Relaxed structures from a DFT study of an O vacancy in a stack of orthorhombic Hf0.5Zr0.5O2 between TiN(111) electrodes with 5.6 more O per nm²

They can include metastable forms and reference structures, such as a clean host or a free molecule. Learned potentials proposed many of the starting structures, and made any amorphous part.

A periodic cell (Hf36N60O161Ti80Zr36, net moment 0.9 μB), relaxed in HSE06:
373
Lattice="15.1531 0 0 0 10.5307 0 -0.4786 1.3889 25.1728" pbc="T T T"
Ti 10.672 2.464 0.024
Ti 10.769 7.772 0.031
Ti 12.257 10.433 0.021
Ti 7.682 2.418 0.079
Ti 1.722 2.505 0.083
Ti 3.222 5.071 0.081
Ti 9.218 5.071 0.054
Ti 12.316 5.189 0.067
Ti 7.705 7.703 0.057
Ti 1.7 7.787 0.089
Ti 3.194 10.323 0.062
Ti 9.234 10.348 0.075
N 1.676 0.737 1.129
N 4.712 0.765 1.131
N 10.747 0.753 1.143
N 13.766 0.849 1.087
N 0.193 3.447 1.099
N 6.194 3.414 1.126
N 12.25 3.444 1.05
N 1.669 6.008 1.12
N 10.773 5.997 1.098
N 4.713 6.05 1.147
N 0.136 8.696 1.087
N 6.205 8.681 1.122
N 12.286 8.699 1.096
N 7.748 0.728 1.173
N 9.185 3.343 1.181
N 3.188 3.392 1.204
N 7.754 5.997 1.155
N 13.779 6.08 1.185
N 9.219 8.612 1.157
N 3.165 8.654 1.2
Ti 6.26 1.61 2.334
Ti 9.246 1.642 2.305
Ti 0.155 1.665 2.287
Ti 3.179 1.678 2.279
Ti 12.271 1.72 2.26
Ti 1.699 4.32 2.322
Ti 7.676 4.319 2.319
Ti 10.727 4.298 2.272
Ti 13.824 4.311 2.256
Ti 0.15 6.926 2.312
Ti 6.264 6.886 2.324
Ti 9.258 6.905 2.294
Ti 3.221 6.96 2.296
Ti 12.278 6.977 2.285
Ti 4.674 9.464 2.344
Ti 1.713 9.587 2.335
Ti 7.695 9.588 2.333
Ti 10.747 9.573 2.271
Ti 13.8 9.59 2.252
Ti 4.696 4.205 2.368
N 1.669 2.547 3.534
N 10.759 2.523 3.535
N 13.785 2.562 3.51
N 0.158 5.178 3.533
N 12.271 5.182 3.522
N 1.662 7.809 3.531
N 10.766 7.79 3.534
N 13.788 7.827 3.523
N 0.154 10.444 3.523
N 12.283 10.456 3.512
N 4.706 2.522 3.57
N 7.72 2.506 3.57
N 6.198 5.135 3.574
N 9.216 5.15 3.561
N 3.191 5.166 3.558
N 4.708 7.79 3.579
N 7.725 7.772 3.566
N 3.189 10.429 3.555
N 6.199 10.398 3.569
N 9.221 10.408 3.56
Ti 1.625 0.79 4.796
Ti 4.675 0.775 4.769
Ti 10.752 0.754 4.785
Ti 13.797 0.783 4.767
Ti 0.129 3.421 4.777
Ti 3.185 3.382 4.84
Ti 9.274 3.397 4.788
Ti 12.29 3.413 4.774
Ti 4.678 6.039 4.768
Ti 7.696 5.984 4.85
Ti 10.748 6.017 4.787
Ti 13.799 6.043 4.79
Ti 1.632 6.052 4.804
Ti 3.176 8.646 4.842
Ti 9.268 8.648 4.786
Ti 0.116 8.694 4.78
Ti 12.294 8.681 4.78
Ti 7.698 0.712 4.857
Ti 6.241 3.366 4.852
Ti 6.232 8.632 4.85
N 0.148 1.693 5.947
N 3.168 1.678 5.92
N 12.262 1.705 5.927
N 1.668 4.332 5.943
N 10.761 4.322 5.9
N 13.772 4.322 5.948
N 3.18 6.946 5.929
N 12.265 6.97 5.934
N 1.668 9.599 5.947
N 10.759 9.588 5.895
N 13.772 9.594 5.943
N 6.181 1.599 6.012
N 9.246 1.636 5.966
N 7.758 4.242 6.016
N 4.697 4.282 5.981
N 6.187 6.857 6.011
N 9.25 6.897 5.966
N 0.158 6.962 5.951
N 7.758 9.508 6.012
N 4.695 9.551 5.973
Ti 1.703 2.585 7.007
Ti 10.753 2.61 7.003
Ti 13.793 2.579 7.031
Ti 0.148 5.204 7.049
Ti 3.179 5.24 7.021
Ti 12.214 5.214 6.988
Ti 1.706 7.844 7.016
Ti 13.802 7.848 7.033
Ti 10.758 7.883 7.006
Ti 0.148 10.471 7.042
Ti 3.192 10.509 7.019
Ti 12.223 10.483 6.984
Ti 4.668 2.51 7.108
Ti 7.723 2.468 7.073
Ti 6.19 5.072 7.117
Ti 9.27 5.154 7.098
Ti 7.732 7.742 7.069
Ti 4.686 7.787 7.105
Ti 6.193 10.343 7.107
Ti 9.274 10.415 7.099
O 1.623 0.875 8.317
O 10.754 0.862 8.26
O 3.173 3.494 8.274
O 12.307 3.508 8.304
O 1.626 6.136 8.323
O 10.753 6.146 8.27
O 3.17 8.765 8.271
O 12.315 8.785 8.285
O 4.553 0.627 8.534
O 7.526 0.59 8.514
O 13.985 0.777 8.526
O 6.363 3.202 8.509
O 9.359 3.252 8.518
O -0.052 3.406 8.526
O 7.522 5.845 8.513
O 4.549 5.891 8.53
O 13.992 6.042 8.538
O 6.376 8.48 8.518
O 9.355 8.51 8.5
O -0.054 8.675 8.538
Hf 0.468 1.761 9.777
Hf 13.448 4.4 9.776
Hf 0.465 7.023 9.787
Hf 8.012 9.429 9.849
Hf 13.453 9.657 9.767
Hf 5.873 1.537 9.883
Hf 8.045 4.175 9.875
Hf 5.867 6.79 9.888
Hf 10.609 1.918 10.007
Hf 3.299 4.559 10.023
Hf 10.573 7.172 10.027
Hf 3.307 9.822 10.024
O 12.068 5.774 10.648
O 12.079 11.056 10.644
O 1.838 3.16 10.662
O 9.262 5.721 10.726
O 1.839 8.425 10.668
O 4.603 3.111 10.789
O 4.609 8.39 10.785
O 12.014 8.495 10.825
O 9.297 11.044 10.763
O 1.909 0.61 10.868
O 7.242 2.553 10.92
O 12.011 3.234 10.853
O 6.635 5.148 10.893
O 1.9 5.873 10.87
O 7.21 7.82 10.937
O 6.689 10.459 10.931
O 14.5 3.173 11.13
O 14.498 8.43 11.141
O 14.574 11.062 11.133
O 14.565 5.808 11.154
O 9.439 8.614 11.169
O 4.442 0.645 11.261
O 9.489 3.284 11.258
O 4.425 5.923 11.255
Zr 13.037 1.904 12.149
Zr 3.073 2.103 12.096
Zr 10.842 4.696 12.099
Zr 3.083 7.374 12.099
Zr 10.836 9.986 12.071
Zr 0.897 4.547 12.179
Zr 13.035 7.195 12.168
Zr 0.904 9.812 12.174
O 10.635 6.814 12.302
Zr 8.446 1.679 12.407
Zr 5.446 4.325 12.425
Zr 8.454 7.008 12.448
Zr 5.466 9.6 12.434
O 1.648 3.058 13.44
O 6.864 3.114 13.447
O 11.826 3.205 13.396
O 12.373 5.653 13.389
O 2.109 5.847 13.435
O 7.072 5.755 13.426
O 6.987 8.373 13.431
O 11.892 8.536 13.419
O 7.033 11.012 13.444
O 12.289 10.978 13.419
O 2.101 11.105 13.442
O 1.664 8.333 13.452
O 4.317 2.66 13.689
O 4.379 7.936 13.664
O 9.612 10.509 13.678
O 9.626 5.237 13.762
O 14.185 2.44 13.874
O -0.206 5.064 13.913
O 14.201 7.706 13.864
O -0.239 10.352 13.876
O 9.215 2.575 14.06
O 4.699 5.242 14.083
O 4.693 10.502 14.09
Hf 10.882 6.897 14.544
Hf 10.906 1.6 14.613
Hf 0.706 1.561 14.71
Hf 5.827 1.621 14.732
Hf 3.02 4.236 14.66
Hf 8.087 4.235 14.726
Hf 13.243 4.193 14.673
Hf 0.715 6.827 14.709
Hf 5.854 6.875 14.734
Hf 3.019 9.504 14.675
Hf 8.119 9.514 14.723
Hf 13.246 9.487 14.692
O 11.862 2.953 15.903
O 12.158 5.6 15.857
O 11.86 8.224 15.892
O 12.176 10.857 15.931
O 1.756 2.94 15.964
O 6.794 2.981 16.006
O 2.071 5.576 15.974
O 7.106 5.606 15.982
O 1.765 8.201 15.975
O 6.806 8.262 15.993
O 2.06 10.837 15.981
O 7.12 10.883 15.982
O 9.796 6.35 16.311
O 14.83 1.03 16.449
O 9.796 1.06 16.362
O 4.124 3.703 16.397
O 14.235 3.678 16.448
O 14.837 6.3 16.439
O 14.259 8.946 16.43
O 4.129 8.967 16.399
O 9.199 8.981 16.401
O 4.758 1.118 16.496
O 9.153 3.726 16.46
O 4.767 6.388 16.484
Zr 13.193 1.943 17.225
Zr 10.817 4.613 17.16
Zr 8.214 7.207 17.234
Zr 13.193 7.221 17.183
Zr 10.812 9.862 17.222
Zr 3.114 1.973 17.289
Zr 8.197 1.958 17.253
Zr 0.711 4.58 17.27
Zr 5.73 4.594 17.283
Zr 3.123 7.229 17.285
Zr 0.71 9.847 17.303
Zr 5.741 9.865 17.263
O 12.172 5.881 18.418
O 11.821 3.246 18.456
O 7.119 5.925 18.521
O 11.845 8.505 18.456
O 12.169 11.148 18.525
O 7.126 11.178 18.53
O 1.752 3.288 18.571
O 6.805 3.294 18.578
O 2.063 5.912 18.566
O 1.769 8.554 18.587
O 6.79 8.556 18.569
O 2.059 11.191 18.576
O 14.241 2.558 18.933
O 9.758 5.228 18.855
O 9.202 7.859 18.934
O 14.243 7.866 18.916
O 9.772 10.473 18.939
O 4.145 2.621 19.008
O 9.188 2.572 18.975
O -0.332 5.219 18.967
O 4.695 5.232 18.977
O 4.152 7.881 19.003
O -0.319 10.474 19.021
O 4.71 10.499 18.978
Hf 13.14 4.294 19.709
Hf 10.869 6.921 19.731
Hf 0.69 1.69 19.821
Hf 5.807 1.692 19.776
Hf 10.833 1.682 19.775
Hf 8.199 4.323 19.808
Hf 0.674 6.946 19.784
Hf 5.808 6.95 19.775
Hf 13.154 9.537 19.766
Hf 3.123 9.581 19.846
Hf 8.154 9.56 19.806
Hf 3.073 4.324 19.852
O 12.121 5.608 20.934
O 11.846 2.99 21.035
O 11.806 8.279 21.015
O 7.07 5.596 21.079
O 7.079 10.874 21.087
O 12.178 10.949 21.136
O 1.714 2.996 21.157
O 6.775 2.994 21.178
O 2.041 5.658 21.176
O 6.801 8.231 21.181
O 1.68 8.279 21.195
O 2.099 10.898 21.173
O 14.211 3.656 21.349
O 9.668 6.258 21.295
O 9.229 3.633 21.449
O 4.696 6.305 21.399
O -0.389 6.368 21.409
O 14.16 8.987 21.425
O 9.705 11.534 21.393
O 4.714 11.58 21.411
O 4.12 3.666 21.547
O 9.203 8.895 21.468
O -0.321 11.569 21.526
O 4.128 8.901 21.553
Zr 8.182 1.946 22.25
Zr 10.798 9.844 22.223
Zr 3.139 1.968 22.262
Zr 13.268 2.092 22.335
Zr 10.824 4.711 22.321
Zr 8.19 7.129 22.282
Zr 3.13 7.155 22.304
Zr 0.589 9.826 22.273
Zr 5.672 4.729 22.417
Zr 0.422 4.751 22.391
Zr 5.665 9.98 22.426
Zr 13.24 7.304 22.55
O 11.685 6.311 23.338
O 14.06 5.534 23.62
O 11.908 8.868 23.649
O 11.86 3.229 23.719
O 6.998 5.874 23.728
O -0.278 3.072 23.833
O 9.569 5.282 23.825
O 4.225 5.712 23.839
O -0.225 8.412 23.812
O 4.23 10.956 23.845
O 7.135 11.049 23.77
O 5.74 3.215 23.89
O 1.464 5.665 23.927
O 5.729 8.493 23.908
O 1.242 10.881 23.932
O 13.339 11.229 23.894
O 8.658 2.825 24.01
O 2.749 2.944 24.005
O 2.738 8.242 23.996
O 8.715 8.158 23.983
O 10.222 10.887 23.972
Ti 13.381 4.009 25.077
Ti -0.382 6.644 25.12
Ti 5.708 6.654 25.142
Ti 13.306 9.139 25.091
Ti -0.317 11.876 25.139
Ti 5.736 11.906 25.136
Ti 4.192 3.996 25.166
Ti 4.17 9.267 25.167

A periodic cell (Hf36N60O161Ti80Zr36, net moment 0.8 μB), relaxed in HSE06:
373
Lattice="15.1531 0 0 0 10.5307 0 -0.4786 1.3889 25.1728" pbc="T T T"
Ti 10.673 2.464 0.025
Ti 10.77 7.773 0.031
Ti 12.259 10.435 0.02
Ti 7.682 2.419 0.078
Ti 1.725 2.508 0.082
Ti 3.223 5.071 0.08
Ti 9.217 5.071 0.053
Ti 12.317 5.19 0.066
Ti 7.706 7.703 0.056
Ti 1.702 7.788 0.088
Ti 3.195 10.323 0.061
Ti 9.234 10.349 0.074
N 12.252 3.444 1.048
N 1.677 0.739 1.128
N 4.712 0.766 1.13
N 10.747 0.753 1.143
N 13.765 0.848 1.087
N 0.194 3.449 1.099
N 6.194 3.415 1.125
N 1.67 6.009 1.119
N 10.773 5.998 1.096
N 4.713 6.051 1.147
N 0.136 8.697 1.086
N 6.205 8.682 1.121
N 12.287 8.7 1.095
N 7.749 0.729 1.172
N 9.185 3.343 1.179
N 3.188 3.393 1.204
N 7.755 5.998 1.155
N 13.78 6.082 1.185
N 9.219 8.612 1.156
N 3.165 8.654 1.2
Ti 6.261 1.611 2.332
Ti 9.245 1.644 2.305
Ti 0.153 1.667 2.283
Ti 3.181 1.68 2.28
Ti 12.272 1.72 2.259
Ti 1.7 4.32 2.321
Ti 7.677 4.32 2.319
Ti 10.729 4.298 2.269
Ti 13.824 4.312 2.256
Ti 0.15 6.928 2.311
Ti 6.265 6.887 2.323
Ti 9.257 6.905 2.294
Ti 3.223 6.962 2.296
Ti 12.279 6.978 2.283
Ti 4.672 9.466 2.342
Ti 1.714 9.586 2.333
Ti 7.696 9.589 2.332
Ti 10.748 9.573 2.269
Ti 13.8 9.59 2.252
Ti 4.694 4.207 2.366
N 1.67 2.548 3.533
N 10.76 2.524 3.534
N 13.785 2.563 3.509
N 0.158 5.179 3.532
N 12.272 5.183 3.521
N 1.663 7.81 3.53
N 10.766 7.791 3.533
N 13.788 7.828 3.522
N 0.155 10.445 3.522
N 12.283 10.456 3.511
N 4.707 2.523 3.569
N 7.721 2.507 3.569
N 6.199 5.136 3.574
N 3.191 5.167 3.557
N 9.216 5.15 3.56
N 4.709 7.791 3.578
N 7.726 7.773 3.565
N 3.189 10.43 3.554
N 6.2 10.399 3.568
N 9.221 10.409 3.559
Ti 1.625 0.79 4.794
Ti 4.676 0.776 4.771
Ti 10.752 0.754 4.783
Ti 13.798 0.784 4.766
Ti 0.131 3.421 4.777
Ti 3.186 3.384 4.839
Ti 6.243 3.366 4.849
Ti 9.277 3.4 4.786
Ti 12.291 3.414 4.773
Ti 4.68 6.039 4.769
Ti 10.748 6.017 4.785
Ti 13.8 6.045 4.789
Ti 1.633 6.051 4.803
Ti 3.177 8.649 4.841
Ti 6.235 8.632 4.848
Ti 0.119 8.695 4.781
Ti 9.27 8.65 4.785
Ti 12.295 8.682 4.779
Ti 7.698 0.715 4.857
Ti 7.696 5.987 4.851
N 0.149 1.693 5.947
N 3.168 1.679 5.919
N 12.261 1.706 5.926
N 1.668 4.333 5.942
N 10.763 4.322 5.899
N 13.774 4.323 5.947
N 3.181 6.947 5.928
N 12.264 6.971 5.932
N 1.668 9.6 5.946
N 10.76 9.589 5.894
N 13.773 9.595 5.942
N 6.18 1.601 6.011
N 9.246 1.637 5.966
N 7.758 4.243 6.015
N 4.698 4.282 5.98
N 6.186 6.86 6.011
N 9.25 6.898 5.966
N 0.159 6.963 5.95
N 7.759 9.508 6.011
N 4.696 9.551 5.972
Ti 1.704 2.586 7.006
Ti 10.752 2.612 7.002
Ti 13.793 2.579 7.03
Ti 0.148 5.206 7.047
Ti 3.179 5.241 7.021
Ti 12.215 5.215 6.986
Ti 1.707 7.846 7.014
Ti 13.802 7.848 7.032
Ti 10.758 7.883 7.004
Ti 0.149 10.473 7.04
Ti 3.191 10.509 7.019
Ti 12.223 10.484 6.983
Ti 4.668 2.511 7.108
Ti 7.722 2.467 7.073
Ti 6.19 5.074 7.115
Ti 9.271 5.152 7.097
Ti 7.731 7.74 7.069
Ti 4.687 7.788 7.105
Ti 6.194 10.346 7.104
Ti 9.275 10.414 7.098
O 1.624 0.876 8.316
O 10.756 0.863 8.258
O 3.174 3.495 8.273
O 12.309 3.51 8.303
O 1.626 6.137 8.322
O 10.754 6.147 8.269
O 3.172 8.765 8.271
O 12.316 8.786 8.284
O 4.554 0.627 8.532
O 7.527 0.591 8.513
O 13.986 0.777 8.525
O 6.365 3.204 8.509
O 9.361 3.254 8.517
O -0.052 3.407 8.525
O 7.523 5.848 8.512
O 4.551 5.892 8.528
O 13.992 6.042 8.536
O 6.379 8.482 8.518
O 9.357 8.512 8.499
O -0.053 8.676 8.537
Hf 0.469 1.762 9.776
Hf 13.449 4.401 9.775
Hf 0.466 7.024 9.785
Hf 8.012 9.431 9.847
Hf 13.454 9.658 9.766
Hf 5.874 1.539 9.882
Hf 8.046 4.176 9.874
Hf 5.869 6.792 9.887
Hf 10.611 1.92 10.005
Hf 3.3 4.56 10.022
Hf 10.574 7.174 10.025
Hf 3.308 9.823 10.023
O 12.069 5.776 10.648
O 12.081 11.057 10.643
O 1.838 3.161 10.661
O 9.264 5.722 10.724
O 1.84 8.426 10.666
O 4.604 3.113 10.788
O 4.61 8.391 10.783
O 12.016 8.497 10.824
O 9.299 11.046 10.761
O 1.909 0.611 10.867
O 7.242 2.554 10.92
O 12.012 3.235 10.852
O 6.637 5.151 10.894
O 1.901 5.874 10.869
O 7.21 7.823 10.938
O 6.691 10.461 10.93
O 14.501 3.174 11.129
O 14.499 8.431 11.14
O 14.575 11.064 11.132
O 14.566 5.809 11.152
O 9.44 8.615 11.166
O 4.443 0.646 11.259
O 9.49 3.285 11.256
O 4.426 5.924 11.254
Zr 13.038 1.905 12.147
Zr 3.074 2.105 12.095
Zr 10.842 4.698 12.098
Zr 3.085 7.376 12.098
Zr 10.836 9.987 12.069
Zr 0.898 4.547 12.178
Zr 13.036 7.196 12.167
Zr 0.905 9.812 12.173
O 10.634 6.815 12.301
Zr 8.447 1.679 12.405
Zr 5.447 4.326 12.424
Zr 8.454 7.012 12.447
Zr 5.467 9.601 12.432
O 1.649 3.059 13.439
O 6.864 3.116 13.447
O 11.827 3.206 13.394
O 12.373 5.654 13.388
O 2.11 5.848 13.433
O 7.074 5.757 13.426
O 6.987 8.375 13.43
O 11.892 8.537 13.418
O 7.034 11.013 13.444
O 12.29 10.979 13.418
O 2.101 11.106 13.441
O 1.666 8.333 13.451
O 4.318 2.661 13.688
O 4.38 7.937 13.663
O 9.612 10.509 13.675
O 9.629 5.236 13.761
O 14.186 2.441 13.873
O -0.205 5.065 13.912
O 14.202 7.707 13.862
O -0.238 10.353 13.875
O 9.215 2.574 14.059
O 4.7 5.243 14.082
O 4.694 10.502 14.089
Hf 10.882 6.898 14.543
Hf 10.907 1.601 14.611
Hf 0.706 1.562 14.709
Hf 5.828 1.622 14.731
Hf 3.02 4.237 14.658
Hf 8.088 4.236 14.725
Hf 13.244 4.194 14.672
Hf 0.715 6.827 14.707
Hf 5.856 6.875 14.734
Hf 3.02 9.506 14.673
Hf 8.12 9.514 14.722
Hf 13.247 9.487 14.691
O 11.863 2.954 15.901
O 12.16 5.6 15.856
O 11.861 8.224 15.891
O 12.177 10.857 15.93
O 1.757 2.941 15.963
O 6.796 2.981 16.005
O 2.073 5.577 15.973
O 7.107 5.605 15.982
O 1.766 8.202 15.974
O 6.807 8.261 15.992
O 2.061 10.838 15.98
O 7.121 10.882 15.981
O 9.796 6.35 16.309
O 14.832 1.031 16.448
O 9.797 1.061 16.36
O 4.125 3.704 16.396
O 14.236 3.678 16.447
O 14.838 6.301 16.437
O 14.261 8.946 16.428
O 4.131 8.968 16.398
O 9.201 8.981 16.399
O 4.759 1.118 16.495
O 9.155 3.726 16.458
O 4.768 6.388 16.483
Zr 13.194 1.944 17.223
Zr 10.818 4.614 17.159
Zr 8.215 7.207 17.233
Zr 13.194 7.222 17.182
Zr 10.813 9.862 17.221
Zr 3.115 1.974 17.288
Zr 8.198 1.959 17.253
Zr 0.712 4.581 17.268
Zr 5.731 4.594 17.282
Zr 3.124 7.23 17.283
Zr 0.711 9.847 17.301
Zr 5.742 9.866 17.262
O 12.172 5.883 18.417
O 11.822 3.247 18.454
O 7.12 5.926 18.52
O 11.846 8.506 18.455
O 12.17 11.149 18.524
O 7.127 11.18 18.529
O 1.753 3.288 18.57
O 6.807 3.296 18.577
O 2.064 5.913 18.564
O 1.77 8.555 18.586
O 6.791 8.557 18.568
O 2.06 11.192 18.575
O 14.242 2.559 18.932
O 9.758 5.23 18.852
O 9.203 7.861 18.932
O 14.243 7.867 18.915
O 9.772 10.475 18.936
O 4.146 2.622 19.006
O 9.19 2.574 18.974
O -0.331 5.219 18.966
O 4.696 5.233 18.977
O 4.152 7.881 19.002
O -0.319 10.474 19.02
O 4.71 10.5 18.977
Hf 13.142 4.295 19.708
Hf 10.869 6.922 19.73
Hf 0.691 1.691 19.82
Hf 5.808 1.693 19.776
Hf 10.833 1.683 19.773
Hf 8.2 4.324 19.808
Hf 0.675 6.947 19.782
Hf 5.808 6.951 19.774
Hf 13.155 9.538 19.765
Hf 3.124 9.581 19.845
Hf 8.155 9.561 19.805
Hf 3.073 4.325 19.851
O 12.121 5.607 20.932
O 11.847 2.99 21.033
O 11.807 8.279 21.014
O 7.071 5.597 21.078
O 7.08 10.874 21.086
O 12.179 10.95 21.135
O 1.716 2.997 21.155
O 6.777 2.994 21.177
O 2.041 5.658 21.174
O 6.802 8.231 21.18
O 1.681 8.279 21.194
O 2.1 10.898 21.172
O 14.212 3.657 21.348
O 9.668 6.259 21.293
O 9.231 3.634 21.449
O 4.696 6.306 21.398
O -0.388 6.369 21.407
O 14.162 8.987 21.424
O 9.705 11.534 21.392
O 4.715 11.581 21.411
O 4.121 3.666 21.546
O 9.204 8.896 21.467
O -0.32 11.57 21.525
O 4.129 8.902 21.552
Zr 8.183 1.947 22.249
Zr 10.799 9.845 22.223
Zr 3.139 1.968 22.261
Zr 13.268 2.093 22.334
Zr 10.825 4.711 22.321
Zr 8.191 7.13 22.281
Zr 3.13 7.154 22.304
Zr 0.59 9.826 22.272
Zr 5.672 4.729 22.417
Zr 0.422 4.753 22.389
Zr 5.665 9.98 22.425
Zr 13.242 7.306 22.55
O 11.687 6.313 23.337
O 14.061 5.536 23.619
O 11.909 8.869 23.648
O 11.86 3.23 23.717
O 6.999 5.874 23.729
O -0.278 3.073 23.834
O 9.573 5.283 23.826
O 4.226 5.713 23.839
O -0.225 8.413 23.812
O 4.23 10.956 23.844
O 7.136 11.05 23.768
O 5.74 3.216 23.889
O 1.466 5.667 23.924
O 5.729 8.494 23.908
O 1.242 10.882 23.931
O 13.34 11.23 23.892
O 8.659 2.826 24.009
O 2.75 2.945 24.004
O 2.739 8.243 23.995
O 8.716 8.158 23.981
O 10.222 10.887 23.971
Ti 13.383 4.009 25.078
Ti -0.382 6.643 25.121
Ti 5.709 6.655 25.142
Ti 13.305 9.14 25.091
Ti -0.318 11.877 25.139
Ti 5.737 11.906 25.136
Ti 4.192 3.997 25.166
Ti 4.17 9.268 25.167
